Relaxed structures from a DFT study of an O vacancy in a stack of amorphous HfO2 and amorphous SiO2 between TiN(001) electrodes with 1.7 more O per nm²

They can include metastable forms and reference structures, such as a clean host or a free molecule. Learned potentials proposed many of the starting structures, and made any amorphous part.

A periodic cell (Hf35N65O121Si24Ti65), relaxed in r2SCAN:
310
Lattice="10.79 0 0 0 10.79 0 -0.2897 2.055 31.5144" pbc="T T T"
N 6.359 0.325 0.043
N 3.906 1.977 0.042
N 5.51 4.45 0.018
N 0.542 7.756 0.007
N 8.834 9.445 0.035
N 2.216 10.257 0.028
N 8.033 2.772 0.1
Ti 3.46 4.047 0.142
N 9.676 5.304 0.074
Ti 0.974 5.727 0.138
Ti 5.091 6.526 0.143
N 7.161 6.916 0.063
Ti 2.615 8.175 0.14
N 4.661 8.582 0.057
Ti 4.289 10.663 0.081
Ti 5.934 2.367 0.162
Ti 6.388 0.297 2.143
N 8.448 0.723 2.099
Ti 10.519 1.134 2.077
N 1.784 1.55 2.079
Ti 3.833 1.945 2.126
N 5.95 2.375 2.123
Ti 8.082 2.784 2.113
N 10.101 3.208 2.084
Ti 1.342 3.572 2.129
N 3.447 4.037 2.116
N 7.604 4.861 2.103
Ti 9.639 5.281 2.129
N 0.949 5.7 2.106
Ti 3.028 6.113 2.124
N 5.114 6.532 2.117
Ti 7.214 6.955 2.114
N 9.255 7.367 2.09
Ti 0.493 7.809 2.138
N 2.604 8.2 2.113
N 6.782 9.021 2.096
Ti 8.852 9.445 2.107
N 0.123 9.862 2.075
Ti 2.174 10.307 2.106
N 4.283 10.682 2.113
Ti 5.569 4.461 2.163
Ti 4.71 8.624 2.152
N 6.366 0.305 4.234
N 10.507 1.143 4.24
Ti 5.946 2.374 4.215
N 1.363 3.626 4.228
Ti 3.433 4.038 4.216
N 5.527 4.457 4.238
N 9.669 5.291 4.232
Ti 0.96 5.713 4.212
N 3.03 6.122 4.248
Ti 5.104 6.533 4.206
N 7.189 6.943 4.248
N 0.538 7.789 4.229
Ti 2.611 8.199 4.226
N 4.698 8.61 4.23
Ti 6.784 9.026 4.238
N 8.851 9.44 4.221
Ti 4.273 10.699 4.225
Ti 8.44 0.725 4.29
Ti 1.787 1.553 4.289
N 3.856 1.969 4.252
N 8.019 2.797 4.255
Ti 10.084 3.208 4.281
Ti 7.61 4.873 4.26
Ti 9.253 7.364 4.263
Ti 0.126 9.866 4.259
N 2.195 10.278 4.258
N 5.933 2.388 6.334
Ti 1.339 3.647 6.341
N 3.432 4.055 6.319
Ti 5.525 4.458 6.312
Ti 9.664 5.298 6.324
N 5.112 6.534 6.323
Ti 0.553 7.792 6.329
N 2.618 8.201 6.334
Ti 4.679 8.599 6.296
N 6.779 9.02 6.346
Ti 8.881 9.442 6.335
N 4.277 10.69 6.346
Ti 6.363 11.12 6.319
N 8.43 0.726 6.379
Ti 10.497 1.139 6.382
N 1.774 1.564 6.379
Ti 3.854 1.989 6.413
Ti 8.002 2.809 6.422
N 10.076 3.219 6.388
N 7.598 4.867 6.361
N 0.95 5.717 6.35
Ti 3.052 6.13 6.392
Ti 7.169 6.921 6.406
N 9.259 7.367 6.386
N 0.13 9.863 6.381
Ti 2.184 10.268 6.415
Ti 6.761 9.058 8.308
Ti 4.347 10.631 8.342
Ti 8.392 0.639 8.444
Ti 1.73 1.615 8.432
Ti 5.909 2.392 8.417
Ti 10.097 3.27 8.426
Ti 3.42 4.067 8.368
N 5.505 4.469 8.383
Ti 7.584 4.903 8.445
N 9.666 5.303 8.438
Ti 0.879 5.749 8.427
Ti 5.157 6.543 8.399
N 0.546 7.796 8.446
Ti 2.66 8.215 8.41
N 4.733 8.626 8.389
N 3.837 1.96 8.501
N 1.328 3.674 8.463
N 3.043 6.136 8.519
Ti 9.292 7.382 8.47
N 8.835 9.428 8.466
Ti 0.1 9.798 8.469
N 6.344 11.07 8.459
N 10.499 1.144 8.595
N 7.999 2.796 8.58
N 7.194 6.985 8.61
N 2.25 10.279 8.755
O 2.9 8.12 10.444
O 8.492 0.69 10.543
O 5.857 2.447 10.518
O 3.136 4.064 10.526
O 7.571 4.848 10.535
O 0.168 9.929 10.52
O 1.652 1.972 10.612
Hf 3.859 2.126 10.614
O 0.975 5.85 10.583
Hf 3.253 6.153 10.646
O 5.184 6.497 10.569
O 9.156 7.31 10.632
Hf 7.802 2.872 10.748
O 10.066 3.083 10.713
Hf 7.161 6.79 10.84
Hf 2.16 9.833 11.019
Hf 10.588 1.046 11.058
Hf 1.045 3.971 11.36
O 3.928 10.911 11.378
Hf 10.508 7.04 12.06
O 6.76 8.67 12.116
Hf 8.126 10.157 12.131
O 1.426 8.164 12.417
O 1.283 11.166 12.502
O 3.835 2.37 12.646
O 10.467 5.003 12.627
O 2.616 5.506 12.607
O 6.666 11.508 12.635
O 9.423 1 12.788
O 7.798 3.248 12.817
O 9.574 8.804 12.827
O 7.409 6.392 12.922
O 5.08 4.548 13.252
Hf 4.712 11.497 13.31
O 1.357 3.176 13.543
O 4.326 7.753 13.623
Hf 2.466 7.204 13.8
Hf 6.881 4.712 13.878
Hf 3.376 3.968 14.012
Hf 6.303 7.841 14.015
Hf 7.994 1.648 14.11
O 10.562 6.898 14.233
Hf 1.752 1.044 14.303
O 3.287 10.349 14.261
O 8.134 10.222 14.36
Hf -0.053 4.636 14.588
Hf 9.901 8.869 14.812
O 3.635 1.994 14.903
O 1.917 5.477 15.02
O 0.205 10.68 15.016
O 5.944 11.566 15.022
O 9.67 2.886 15.053
O 6.762 3.123 15.249
O 6.059 6.186 15.166
O 1.812 8.37 15.387
O 8.514 5.099 15.536
O 8.073 8.011 15.474
O 5.577 9.043 15.616
O 4.193 4.154 15.907
Hf 3.619 9.237 16.096
O 8.249 1.336 16.211
O 1.327 1.966 16.238
Hf 5.081 2.183 16.341
Hf 7.153 10.23 16.27
O 3.578 7.043 16.432
Hf 10.288 11.842 16.584
O 0.025 5.226 16.696
O 10.392 7.798 16.726
Hf 8.233 3.415 16.789
Hf 5.059 5.694 16.826
Hf 1.48 6.753 16.757
Hf 8.668 6.631 16.901
O 9.241 10.01 16.936
O 3.371 10.996 16.909
O 6.258 3.851 17.554
O 6.159 11.542 17.564
O 9.914 2.705 17.746
O 6.77 6.714 17.702
Hf 2.268 1.519 18.032
O 0.583 10.986 18.113
O 4.123 2.507 18.187
O 1.547 8.412 18.177
O 7.004 9.282 18.151
O 8.732 4.904 18.268
Hf 10.363 9.122 18.407
O 4.167 8.969 18.482
Hf 0.106 4.261 18.566
O 1.651 5.746 18.584
O 4.492 6.19 18.712
O 9.178 7.41 18.99
O 1.54 3.077 19.069
Hf 5.759 7.889 19.054
O 7.585 2.075 19.213
Hf 5.862 3.034 19.348
Hf 7.08 10.942 19.351
Hf 2.571 9.112 19.726
O 9.061 10.269 19.904
O 2.765 11.256 19.875
Hf 2.987 5.669 20.076
Hf 8.452 5.881 20.123
O 5.373 11.952 20.158
O 0.503 9.226 20.387
O 10.202 4.75 20.528
O 7.077 4.281 20.584
O 4.621 4.457 20.617
O 6.339 6.636 20.61
O 6.33 9.335 20.616
O 3.159 7.52 20.677
Si 3.959 11.652 20.899
Si 10.065 9.981 21.177
Si 5.917 5.207 21.289
O 1.763 5.091 21.543
O 4.166 10.204 21.637
O 3.759 2.102 21.913
Si 0.334 4.5 21.937
O -0.155 11.286 21.898
O 8.451 6.204 22.035
Si 5.717 9.775 22.047
O 0.417 2.93 22.271
O 9.33 9.041 22.275
O 6.556 11.091 22.515
O 5.777 5.18 22.877
Si 0.472 1.504 22.99
O 10.409 5.149 23.236
O 5.668 8.703 23.235
O 2.002 11.867 23.343
Si 3.39 1.87 23.511
O 6.576 2.771 23.479
Si 8.967 5.851 23.514
O 0.677 8.456 23.612
Si 9.848 8.621 23.771
Si 6.25 12.017 23.84
O 3.213 9.189 24.034
Si 6.437 4.283 24.078
O 4.646 11.828 24.117
O 7.912 4.909 24.323
O 9.167 7.256 24.28
O 3.224 3.181 24.431
O 10.494 12.166 24.399
Si 4.639 8.552 24.481
Si 1.783 8.878 24.726
O 4.36 6.994 24.799
O 9.556 9.777 24.85
O 7.115 11.48 25.048
O 5.436 4.239 25.352
Si -0.216 10.903 25.443
O 1.252 10.203 25.464
Si 3.879 3.906 25.753
O 1.986 7.652 25.767
O 5.157 9.193 25.871
O 2.998 5.225 26.05
Si 3.321 6.78 26.053
Si 7.162 11.595 26.678
O 10.249 11.374 26.916
O 7.854 2.234 26.96
O 3.768 3.114 27.139
O 7.877 10.227 27.156
O 5.62 11.73 27.173
O 4.029 7.368 27.394
Si 4.929 8.733 27.441
O 8.199 4.837 27.584
O 8.671 7.523 27.611
O 1.686 12.468 27.616
O 10.166 3.035 27.804
Si 8.568 3.294 27.974
Si 0.107 12.392 28.012
Si 7.915 8.906 28.124
O 6.325 8.497 28.167
O 4.158 9.901 28.278
Si 2.819 2.566 28.357
Si 8.524 6.147 28.529
Si 4.988 11.291 28.602
O 3.91 12.402 29.192
O 2.087 3.546 29.383
O 9.788 5.665 29.439
O 8.078 2.943 29.466
O 8.674 9.317 29.478
O -0.106 11.832 29.484
O 7.326 6.528 29.554
O 6.225 11.089 29.574
Ti 8.123 2.804 31.291
Ti 1.593 3.609 31.26
Ti 9.868 5.304 31.271
Ti 8.933 9.385 31.3
Ti -0.158 11.886 31.336
Ti 7.272 6.879 31.366
Ti 6.481 11.094 31.438
N 10.249 3.221 31.503
N 1.109 5.678 31.502
N 2.741 8.17 31.489

A periodic cell (Hf35N65O121Si24Ti65, net moment 1 μB), relaxed in r2SCAN:
310
Lattice="10.79 0 0 0 10.79 0 -0.2897 2.055 31.5144" pbc="T T T"
N 6.377 0.313 0.038
N 3.924 1.965 0.041
N 5.529 4.439 0.014
N 0.56 7.744 0.004
N 8.854 9.433 0.031
N 2.236 10.245 0.031
N 8.051 2.76 0.097
Ti 3.479 4.036 0.137
N 9.694 5.294 0.067
Ti 0.995 5.714 0.132
Ti 5.111 6.514 0.139
N 7.18 6.901 0.06
Ti 2.636 8.163 0.139
N 4.679 8.571 0.053
Ti 4.306 10.649 0.075
Ti 5.954 2.352 0.159
Ti 6.407 0.286 2.139
N 8.467 0.71 2.095
Ti 10.54 1.121 2.075
N 1.804 1.537 2.076
Ti 3.854 1.929 2.124
N 5.97 2.361 2.121
Ti 8.101 2.77 2.108
N 10.121 3.197 2.078
Ti 1.364 3.559 2.124
N 3.468 4.024 2.112
N 7.624 4.848 2.097
Ti 9.659 5.269 2.12
N 0.97 5.688 2.1
Ti 3.047 6.101 2.119
N 5.134 6.52 2.113
Ti 7.236 6.944 2.111
N 9.276 7.355 2.083
Ti 0.512 7.797 2.133
N 2.626 8.187 2.111
Ti 4.734 8.612 2.148
N 6.802 9.008 2.088
Ti 8.867 9.432 2.105
N 0.144 9.849 2.07
Ti 2.197 10.294 2.106
N 4.303 10.669 2.112
Ti 5.591 4.447 2.157
N 6.386 0.29 4.236
N 10.529 1.129 4.232
N 3.876 1.954 4.248
Ti 5.966 2.357 4.208
N 8.04 2.781 4.243
N 1.386 3.611 4.222
Ti 3.456 4.027 4.215
N 5.548 4.443 4.232
N 9.691 5.276 4.221
Ti 0.985 5.699 4.205
N 3.053 6.108 4.244
Ti 5.123 6.522 4.205
N 7.211 6.932 4.238
N 0.561 7.775 4.222
Ti 2.632 8.184 4.223
N 4.723 8.597 4.235
Ti 6.807 9.018 4.229
N 8.87 9.428 4.218
Ti 4.297 10.679 4.233
Ti 8.455 0.714 4.287
Ti 1.811 1.539 4.284
Ti 10.106 3.192 4.27
Ti 7.629 4.854 4.262
Ti 9.279 7.351 4.255
Ti 0.148 9.853 4.252
N 2.219 10.265 4.254
N 5.955 2.366 6.33
Ti 1.364 3.624 6.333
N 3.455 4.039 6.316
Ti 5.544 4.451 6.305
N 7.617 4.86 6.348
Ti 9.687 5.285 6.309
N 0.975 5.702 6.341
N 5.136 6.523 6.317
Ti 0.569 7.782 6.318
N 2.647 8.189 6.337
Ti 4.732 8.589 6.314
Ti 8.885 9.42 6.33
Ti 6.389 11.07 6.332
N 8.452 0.708 6.371
Ti 10.525 1.116 6.367
N 1.798 1.546 6.375
Ti 3.878 1.971 6.408
Ti 8.02 2.794 6.4
N 10.097 3.2 6.377
Ti 3.074 6.118 6.389
Ti 7.192 6.929 6.389
N 9.284 7.351 6.372
N 6.806 9.012 6.379
N 0.15 9.846 6.374
Ti 2.215 10.255 6.408
N 4.304 10.671 6.352
Ti 4.371 10.606 8.348
Ti 8.42 0.654 8.435
Ti 1.745 1.596 8.433
Ti 5.93 2.372 8.412
Ti 10.117 3.255 8.414
Ti 3.442 4.054 8.365
N 5.523 4.449 8.365
Ti 7.606 4.849 8.414
N 9.695 5.275 8.404
Ti 0.914 5.725 8.42
Ti 5.16 6.533 8.391
N 0.575 7.778 8.434
Ti 2.665 8.193 8.415
N 4.758 8.608 8.395
N 8.882 9.418 8.427
N 3.854 1.946 8.508
N 1.35 3.653 8.453
N 3.063 6.117 8.518
N 7.224 6.943 8.544
Ti 9.337 7.351 8.459
Ti 6.818 9.061 8.491
Ti 0.125 9.788 8.459
N 6.364 11.074 8.455
N 10.522 1.129 8.567
N 8.02 2.785 8.568
N 2.272 10.263 8.74
O 8.487 0.724 10.504
O 5.866 2.455 10.497
O 3.139 4.045 10.538
O 7.595 4.84 10.497
O 5.192 6.472 10.535
O 9.235 7.162 10.548
O 2.894 8.105 10.455
O 0.185 9.919 10.498
O 1.658 1.934 10.608
Hf 3.874 2.108 10.633
O 1.005 5.824 10.57
O 10.084 3.067 10.696
Hf 3.264 6.135 10.656
Hf 7.171 6.851 10.72
O 7.056 8.944 10.689
Hf 7.813 2.877 10.76
Hf 2.161 9.831 11.032
Hf 10.56 1.016 11.078
Hf 1.047 3.946 11.363
O 3.921 10.902 11.389
Hf 10.508 7.047 12.018
Hf 7.948 10.122 12.037
O 1.392 8.21 12.417
O 1.261 11.15 12.522
O 10.457 5.024 12.605
O 2.617 5.536 12.619
O 6.642 11.602 12.624
O 3.869 2.362 12.656
O 9.379 1.002 12.751
O 7.834 3.323 12.795
O 9.399 8.773 12.755
O 7.187 6.637 12.853
O 5.074 4.582 13.235
Hf 4.712 11.462 13.352
O 1.363 3.192 13.505
O 4.265 7.782 13.666
Hf 6.882 4.801 13.792
Hf 2.398 7.228 13.815
Hf 3.371 3.967 13.994
Hf 7.985 1.668 14.077
O 10.527 6.949 14.194
Hf 6.169 7.87 14.194
Hf 1.733 1.035 14.326
O 3.245 10.354 14.318
O 8.153 10.297 14.424
Hf -0.089 4.695 14.572
Hf 9.8 8.918 14.742
O 3.612 2.002 14.915
O 9.671 2.932 15.028
O 1.859 5.503 15.026
O 0.16 10.68 15.036
O 5.928 11.589 15.048
O 6.742 3.201 15.172
O 6.061 6.158 15.216
O 1.797 8.375 15.411
O 8.531 5.175 15.454
O 8.019 8.065 15.512
O 5.516 9.077 15.749
O 4.16 4.171 15.895
O 8.214 1.419 16.195
O 1.299 1.971 16.245
Hf 3.553 9.245 16.184
Hf 5.077 2.229 16.341
Hf 7.131 10.299 16.31
O 3.548 7.027 16.469
Hf 10.247 1.084 16.596
Hf 8.233 3.491 16.695
O -0.042 5.3 16.707
O 10.35 7.884 16.701
Hf 1.439 6.788 16.773
Hf 5.025 5.676 16.868
Hf 8.663 6.677 16.91
O 9.16 10.103 17.035
O 3.334 11.013 16.959
O 6.261 3.824 17.538
O 6.164 11.623 17.613
O 9.873 2.753 17.724
O 6.743 6.724 17.718
Hf 2.242 1.547 18.047
O 0.544 11.023 18.133
O 4.096 2.538 18.18
O 8.685 4.934 18.242
O 1.528 8.452 18.171
O 6.949 9.305 18.174
Hf 10.334 9.168 18.416
O 4.124 8.969 18.503
Hf 0.064 4.292 18.566
O 1.612 5.771 18.592
O 4.466 6.181 18.738
O 9.162 7.421 18.977
O 1.504 3.117 19.073
Hf 5.726 7.895 19.062
Hf 5.871 3 19.347
O 7.586 2.045 19.359
Hf 7.062 10.932 19.406
Hf 2.537 9.111 19.757
O 9.033 10.247 19.945
O 2.717 11.265 19.894
Hf 2.949 5.648 20.083
Hf 8.409 5.895 20.114
O 5.323 11.941 20.166
O 0.478 9.213 20.401
O 10.156 4.751 20.524
O 7.05 4.293 20.569
O 4.593 4.433 20.612
O 6.304 6.639 20.617
O 6.293 9.32 20.639
O 3.114 7.501 20.687
Si 3.916 11.651 20.914
Si 10.045 9.961 21.206
Si 5.88 5.201 21.277
O 1.722 5.073 21.547
O 4.121 10.194 21.645
O 3.725 2.096 21.934
Si 0.29 4.488 21.933
O -0.159 11.261 21.92
O 8.426 6.218 22.029
Si 5.673 9.766 22.061
O 0.359 2.917 22.274
O 9.315 9.024 22.305
O 6.513 11.085 22.519
O 5.742 5.173 22.867
Si 0.44 12.289 23.007
O 10.372 5.142 23.232
O 5.64 8.695 23.25
O 1.969 11.877 23.374
Si 3.362 1.871 23.53
O 6.541 2.765 23.478
Si 8.934 5.848 23.507
O 0.659 8.43 23.644
Si 9.832 8.601 23.799
Si 6.219 12.013 23.845
Si 6.405 4.28 24.069
O 3.193 9.178 24.053
O 4.617 11.825 24.135
O 7.88 4.904 24.31
O 9.139 7.239 24.298
O 3.203 3.186 24.446
O 10.458 12.153 24.415
Si 4.619 8.541 24.499
Si 1.767 8.867 24.75
O 4.342 6.984 24.821
O 9.541 9.758 24.878
O 7.097 11.477 25.046
O 5.418 4.244 25.353
O 1.238 10.198 25.476
Si -0.233 10.891 25.458
Si 3.867 3.906 25.764
O 1.976 7.652 25.803
O 5.144 9.183 25.886
O 2.983 5.22 26.081
Si 3.309 6.773 26.08
Si 7.156 11.588 26.675
O 10.245 11.36 26.933
O 7.855 2.223 26.958
O 3.775 3.105 27.146
O 7.87 10.217 27.15
O 5.616 11.721 27.177
O 4.027 7.357 27.419
Si 4.928 8.722 27.457
O 8.209 4.827 27.578
O 8.675 7.514 27.606
O 1.694 12.458 27.617
O 10.173 3.025 27.8
Si 8.575 3.283 27.968
Si 0.115 12.384 28.015
Si 7.918 8.897 28.119
O 6.329 8.486 28.174
O 4.163 9.892 28.298
Si 2.826 2.555 28.361
Si 8.535 6.137 28.522
Si 4.996 11.282 28.61
O 3.918 12.394 29.2
O 2.093 3.535 29.386
O 9.8 5.656 29.433
O 8.09 2.933 29.463
O 8.685 9.31 29.47
O -0.088 11.827 29.489
O 7.339 6.515 29.55
O 6.24 11.081 29.573
Ti 8.143 2.791 31.285
Ti 1.609 3.599 31.261
Ti 9.885 5.291 31.264
Ti 8.953 9.375 31.289
Ti -0.141 11.875 31.338
Ti 7.288 6.87 31.36
Ti 6.499 11.086 31.438
N 10.267 3.209 31.5
N 1.128 5.666 31.498
N 2.761 8.157 31.485

A periodic cell (Hf35N65O121Si24Ti65), relaxed in r2SCAN:
310
Lattice="10.79 0 0 0 10.79 0 -0.2897 2.055 31.5144" pbc="T T T"
N 10.557 1.124 0.001
N 1.417 3.579 0.002
N 5.529 4.406 0.033
N 0.559 7.713 0.019
N 8.854 9.401 0.046
N 2.237 10.213 0.045
N 6.377 0.282 0.057
N 3.925 1.933 0.064
N 8.049 2.73 0.115
N 9.693 5.266 0.086
Ti 0.995 5.682 0.149
N 7.179 6.869 0.08
N 4.678 8.54 0.069
Ti 4.306 10.618 0.091
Ti 5.954 2.319 0.178
Ti 3.478 4.004 0.157
Ti 5.11 6.481 0.156
Ti 2.638 8.131 0.155
N 8.467 0.676 2.111
Ti 10.54 1.086 2.089
N 1.804 1.503 2.095
Ti 3.853 1.894 2.145
N 5.97 2.327 2.142
Ti 8.102 2.737 2.13
N 10.12 3.164 2.097
Ti 1.364 3.526 2.142
N 3.468 3.99 2.133
N 7.623 4.814 2.116
Ti 9.658 5.237 2.135
N 0.969 5.654 2.119
Ti 3.046 6.067 2.138
N 5.134 6.487 2.133
Ti 7.238 6.911 2.132
N 9.276 7.322 2.102
Ti 0.511 7.762 2.148
N 2.625 8.153 2.128
N 6.802 8.975 2.104
Ti 8.867 9.4 2.121
N 0.144 9.815 2.084
Ti 2.197 10.261 2.124
N 4.303 10.634 2.132
Ti 6.407 0.252 2.157
Ti 5.589 4.413 2.175
Ti 4.735 8.577 2.165
N 10.529 1.093 4.247
Ti 5.965 2.32 4.234
N 1.386 3.574 4.242
Ti 3.458 3.992 4.236
N 9.691 5.239 4.24
Ti 0.985 5.663 4.221
Ti 5.122 6.486 4.229
N 0.561 7.739 4.238
Ti 2.633 8.147 4.243
Ti 6.808 8.983 4.244
N 8.87 9.392 4.233
Ti 8.455 0.679 4.305
Ti 1.811 1.501 4.305
N 3.876 1.917 4.27
N 8.04 2.744 4.259
Ti 10.106 3.156 4.29
N 5.549 4.407 4.252
Ti 7.629 4.816 4.282
N 3.052 6.071 4.261
N 7.212 6.896 4.255
Ti 9.281 7.314 4.278
N 4.725 8.561 4.256
Ti 0.147 9.816 4.265
N 2.22 10.228 4.269
Ti 4.3 10.64 4.255
N 6.386 11.043 4.257
N 3.456 3.998 6.34
Ti 5.546 4.412 6.327
Ti 9.687 5.243 6.331
N 5.137 6.484 6.337
Ti 0.566 7.741 6.333
Ti 4.739 8.555 6.341
Ti 8.88 9.383 6.344
N 8.452 0.671 6.391
Ti 10.528 1.079 6.383
N 1.799 1.507 6.395
Ti 3.875 1.929 6.428
N 5.955 2.325 6.357
Ti 8.022 2.753 6.4
N 10.096 3.16 6.4
Ti 1.362 3.584 6.354
N 7.617 4.819 6.375
N 0.975 5.663 6.361
Ti 3.074 6.075 6.406
Ti 7.196 6.893 6.399
N 9.286 7.311 6.39
N 2.648 8.15 6.354
N 6.807 8.973 6.404
N 0.152 9.807 6.39
Ti 2.22 10.218 6.418
N 4.303 10.631 6.382
Ti 6.385 11.026 6.357
Ti 5.93 2.335 8.437
Ti 10.108 3.214 8.45
Ti 3.442 4.015 8.389
N 5.523 4.409 8.379
N 9.697 5.231 8.421
Ti 0.921 5.684 8.45
Ti 5.16 6.494 8.409
N 0.574 7.736 8.444
Ti 2.657 8.146 8.431
N 4.762 8.569 8.415
N 8.886 9.378 8.432
Ti 4.367 10.564 8.396
Ti 8.423 0.629 8.462
Ti 1.749 1.554 8.454
N 1.35 3.613 8.466
Ti 7.609 4.78 8.455
N 3.067 6.073 8.541
Ti 9.339 7.304 8.478
Ti 6.831 9.027 8.549
Ti 0.122 9.748 8.475
N 6.367 11.034 8.482
N 10.526 1.088 8.564
N 3.855 1.909 8.551
N 8.016 2.739 8.606
N 7.226 6.893 8.553
N 2.264 10.217 8.716
O 8.498 0.697 10.494
O 5.843 2.457 10.495
O 7.589 4.762 10.495
O 5.194 6.437 10.534
O 2.886 8.057 10.452
O 0.195 9.877 10.493
O 1.665 1.889 10.61
O 3.133 4.006 10.581
O 1.013 5.791 10.578
O 9.238 7.11 10.554
Hf 3.862 2.076 10.7
O 10.087 3.033 10.684
Hf 3.265 6.1 10.698
Hf 7.182 6.785 10.737
O 7.103 8.895 10.657
Hf 7.788 2.765 10.906
Hf 10.571 0.98 11.1
Hf 2.155 9.782 11.056
O 3.967 10.814 11.239
Hf 1.029 3.918 11.392
Hf 10.489 7.039 12.052
Hf 7.913 10.086 12.082
O 1.389 8.16 12.422
O 6.779 1.029 12.516
O 1.307 11.078 12.515
O 10.48 5.015 12.629
O 2.628 5.505 12.636
O 9.425 1.112 12.733
O 3.885 2.133 12.751
O 7.922 3.444 12.841
O 7.168 6.646 12.838
O 9.393 8.782 12.768
O 5.088 4.486 13.165
Hf 4.923 11.175 13.22
O 1.402 3.136 13.441
O 4.227 7.752 13.607
Hf 6.843 4.838 13.832
Hf 2.378 7.179 13.845
Hf 3.387 3.907 13.97
Hf 8.03 1.74 14.099
Hf 6.116 7.946 14.099
O 10.475 6.944 14.21
Hf 1.826 1.055 14.307
O 3.34 10.375 14.313
O 8.259 10.413 14.417
Hf 10.644 4.729 14.62
Hf 9.835 8.975 14.769
O 5.948 11.623 14.947
O 1.804 5.489 15.034
O 0.219 10.726 15.021
O 3.506 2.101 15.097
O 9.657 2.937 15.059
O 6.755 3.229 15.19
O 6.07 6.22 15.203
O 1.742 8.4 15.371
O 8.53 5.187 15.492
O 8.006 8.145 15.489
O 5.492 9.078 15.72
O 4.214 4.27 15.815
O 8.177 1.451 16.248
O 1.258 2.046 16.22
Hf 3.518 9.256 16.155
Hf 7.126 10.294 16.237
Hf 5.095 2.286 16.276
O 3.495 7.056 16.415
Hf 10.24 1.132 16.55
O -0.056 5.334 16.735
O 10.33 7.907 16.696
Hf 8.195 3.495 16.789
Hf 5.019 5.754 16.838
Hf 1.402 6.82 16.781
Hf 8.626 6.725 16.888
O 9.185 10.116 16.95
O 3.153 10.947 16.98
O 6.213 3.936 17.517
O 6.065 11.576 17.516
O 9.882 2.795 17.737
O 6.732 6.784 17.708
Hf 2.214 1.626 17.992
O 4.092 2.583 18.121
O 1.505 8.505 18.145
O 6.982 9.352 18.142
O 0.51 11.095 18.119
O 8.669 4.984 18.267
Hf 10.316 9.233 18.391
O 4.138 9.017 18.474
Hf 0.053 4.332 18.588
O 1.594 5.832 18.605
O 4.447 6.267 18.719
O 9.146 7.481 18.979
O 7.521 2.163 19.126
O 1.502 3.17 19.083
Hf 5.734 7.963 19.051
Hf 5.8 3.115 19.311
Hf 7.031 11.023 19.304
Hf 2.53 9.22 19.694
O 9.009 10.357 19.904
O 2.734 11.356 19.872
Hf 2.935 5.771 20.087
Hf 8.403 5.957 20.114
O 5.341 12.04 20.142
O 0.467 9.331 20.369
O 10.146 4.807 20.543
O 7.025 4.345 20.559
O 4.565 4.531 20.608
O 6.293 6.704 20.618
O 6.299 9.415 20.596
O 3.088 7.628 20.669
Si 3.931 11.733 20.894
Si 10.023 10.066 21.166
Si 5.871 5.264 21.279
O 1.71 5.189 21.554
O 4.143 10.284 21.629
O 3.756 2.171 21.93
Si 0.293 4.568 21.945
O 10.574 11.368 21.913
O 8.402 6.263 22.035
Si 5.69 9.841 22.031
O 0.42 3.001 22.289
O 9.312 9.099 22.259
O 6.536 11.147 22.513
O 5.737 5.204 22.869
Si 0.458 1.566 22.993
O 10.355 5.199 23.246
O 5.646 8.753 23.21
O 1.987 11.899 23.316
Si 3.372 1.906 23.514
O 6.579 2.81 23.507
Si 8.92 5.916 23.512
O 0.659 8.494 23.6
Si 9.831 8.677 23.751
Si 6.236 12.056 23.847
O 3.203 9.222 24.023
Si 6.408 4.328 24.078
O 4.632 11.872 24.128
O 7.866 4.986 24.335
O 9.134 7.324 24.272
O 10.511 12.231 24.423
O 3.185 3.198 24.459
Si 4.629 8.581 24.46
Si 1.771 8.909 24.709
O 4.343 7.021 24.779
O 9.554 9.839 24.83
O 7.101 11.492 25.047
O 5.407 4.273 25.354
Si -0.208 10.945 25.437
O 1.255 10.237 25.452
O 1.972 7.681 25.75
Si 3.857 3.93 25.765
O 5.157 9.207 25.857
Si 3.305 6.805 26.033
O 2.977 5.252 26.055
Si 7.175 11.589 26.674
O 10.261 11.377 26.924
O 7.885 2.218 26.965
O 3.766 3.141 27.157
O 7.885 10.216 27.153
O 5.642 11.738 27.192
O 4.019 7.384 27.377
Si 4.932 8.737 27.424
O 8.213 4.816 27.599
O 8.681 7.503 27.621
O 1.708 12.453 27.637
O 10.189 3.024 27.84
Si 8.587 3.274 27.987
Si 0.128 12.377 28.027
O 6.329 8.478 28.148
Si 7.918 8.889 28.116
O 4.172 9.903 28.276
Si 2.837 2.56 28.371
Si 8.537 6.128 28.537
Si 5.007 11.283 28.612
O 3.935 12.4 29.206
O 2.097 3.525 29.408
O 8.09 2.912 29.477
O 9.798 5.642 29.453
O 8.671 9.293 29.481
O -0.083 11.8 29.496
O 7.338 6.504 29.565
O 6.237 11.057 29.59
Ti 8.143 2.761 31.297
Ti 1.608 3.571 31.278
Ti 9.885 5.262 31.277
Ti 8.949 9.346 31.295
Ti -0.138 11.842 31.343
Ti 7.285 6.839 31.376
N 2.762 8.124 31.504
Ti 6.497 11.055 31.451
